Relaxed crystal structures

Sr3Zr2O7 (I4/mmm), relaxed in r2SCAN+rVV10:
{"group": "I4/mmm", "cell": {"a": 4.127, "c": 20.902}, "sites": [["Sr", "2a", 0, 0, 0], ["Sr", "4e", 0, 0, 0.1862], ["Zr", "4e", 0, 0, 0.3999], ["O", "2b", 0, 0, 0.5], ["O", "4e", 0, 0, 0.3005], ["O", "8g", 0, 0.5, 0.0981]]}

Sr2ZrO4 (I4/mmm), relaxed in r2SCAN+rVV10:
{"group": "I4/mmm", "cell": {"a": 4.107, "c": 12.723}, "sites": [["Sr", "4e", 0, 0, 0.3529], ["Zr", "2a", 0, 0, 0], ["O", "4c", 0, 0.5, 0], ["O", "4e", 0, 0, 0.1655]]}

Sr4P2O (I4/mmm), relaxed in r2SCAN+rVV10:
{"group": "I4/mmm", "cell": {"a": 4.785, "c": 15.935}, "sites": [["Sr", "4c", 0, 0.5, 0], ["Sr", "4e", 0, 0, 0.1748], ["P", "4e", 0, 0, 0.3647], ["O", "2a", 0, 0, 0]]}

Sr3Ti2O7 (I4/mmm), relaxed in r2SCAN+rVV10:
{"group": "I4/mmm", "cell": {"a": 3.891, "c": 20.288}, "sites": [["Sr", "2a", 0, 0, 0], ["Sr", "4e", 0, 0, 0.1844], ["Ti", "4e", 0, 0, 0.4024], ["O", "2b", 0, 0, 0.5], ["O", "4e", 0, 0, 0.3062], ["O", "8g", 0, 0.5, 0.0961]]}

Sr2TiO4 (I4/mmm), relaxed in r2SCAN+rVV10:
{"group": "I4/mmm", "cell": {"a": 3.876, "c": 12.554}, "sites": [["Sr", "4e", 0, 0, 0.3546], ["Ti", "2a", 0, 0, 0], ["O", "4c", 0, 0.5, 0], ["O", "4e", 0, 0, 0.1581]]}

Sr3Cu2Sc2O5S2 (I4/mmm), relaxed in r2SCAN+rVV10:
{"group": "I4/mmm", "cell": {"a": 4.058, "c": 25.732}, "sites": [["Sr", "2a", 0, 0, 0], ["Sr", "4e", 0, 0, 0.1449], ["Cu", "4d", 0, 0.5, 0.25], ["Sc", "4e", 0, 0, 0.4233], ["O", "2b", 0, 0, 0.5], ["O", "8g", 0, 0.5, 0.0867], ["S", "4e", 0, 0, 0.301]]}

Sr3Cu2Sc2O5S2 (I4/mmm), relaxed in r2SCANh:
{"group": "I4/mmm", "cell": {"a": 4.063, "c": 25.923}, "sites": [["Sr", "2a", 0, 0, 0], ["Sr", "4e", 0, 0, 0.1442], ["Cu", "4d", 0, 0.5, 0.25], ["Sc", "4e", 0, 0, 0.4238], ["O", "2b", 0, 0, 0.5], ["O", "8g", 0, 0.5, 0.0862], ["S", "4e", 0, 0, 0.3013]]}

SrO2 (I4/mmm), relaxed in r2SCAN+rVV10:
{"group": "I4/mmm", "cell": {"a": 3.524, "c": 6.626}, "sites": [["Sr", "2a", 0, 0, 0], ["O", "4e", 0, 0, 0.3878]]}

Sr2ZnN2 (I4/mmm), relaxed in r2SCAN+rVV10:
{"group": "I4/mmm", "cell": {"a": 3.835, "c": 12.737}, "sites": [["Sr", "4e", 0, 0, 0.3418], ["Zn", "2a", 0, 0, 0], ["N", "4e", 0, 0, 0.1427]]}
